Relaxed crystal structures

Au7P10I (P-31m), relaxed in PBE:
{"group": "P-31m", "cell": {"a": 6.279, "c": 11.228}, "sites": [["Au", "2c", "1/3", "2/3", 0], ["Au", "2e", 0, 0, 0.2756], ["Au", "3g", 0.5, 0, 0.5], ["P", "4h", "1/3", "2/3", 0.2078], ["P", "6k", 0.3753, 0, 0.3011], ["I", "1a", 0, 0, 0]]}

K2PtP2 (Cmcm), relaxed in PBE:
{"group": "Cmcm", "cell": {"a": 6.361, "b": 14.086, "c": 6.09}, "sites": [["Pt", "4a", 0, 0, 0], ["P", "8g", 0.1726, 0.1089, 0.25], ["K", "4c", 0, 0.4252, 0.25], ["K", "4c", 0, 0.789, 0.25]]}

K3BP2 (P42/mnm), relaxed in PBE:
{"group": "P4_2/mnm", "cell": {"a": 7.246, "c": 7.411}, "sites": [["B", "2a", 0, 0, 0], ["P", "4f", 0.1747, 0.1747, 0], ["K", "2b", 0, 0, 0.5], ["K", "4d", 0, 0.5, 0.25]]}
